Relaxed crystal structures

Ba2Ir3O8 (C2/m), relaxed in r2SCAN:
{"group": "C2/m", "cell": {"a": 11.944, "b": 6.436, "c": 5.459, "beta": 110.42}, "sites": [["Ba", "4i", 0.2836, 0, 0.8268], ["Ir", "2a", 0, 0, 0], ["Ir", "4h", 0, 0.2538, 0.5], ["O", "4i", 0.0864, 0, 0.4048], ["O", "4i", 0.4036, 0, 0.524], ["O", "8j", 0.0893, 0.2153, 0.8799]]}

SrTiO3 (Pm-3m), no spin, relaxed in r2SCAN:
{"group": "Pm-3m", "cell": {"a": 3.907}, "sites": [["Sr", "1a", 0, 0, 0], ["Ti", "1b", 0.5, 0.5, 0.5], ["O", "3c", 0, 0.5, 0.5]]}

NiIrO4 (P2/c), relaxed in r2SCAN:
{"group": "P2/c", "cell": {"a": 4.356, "b": 5.491, "c": 4.993, "beta": 90.91}, "sites": [["Ni", "2f", 0.5, 0.6461, 0.25], ["Ir", "2e", 0, 0.1595, 0.25], ["O", "4g", 0.2362, 0.1111, 0.9251], ["O", "4g", 0.2623, 0.3886, 0.413]]}
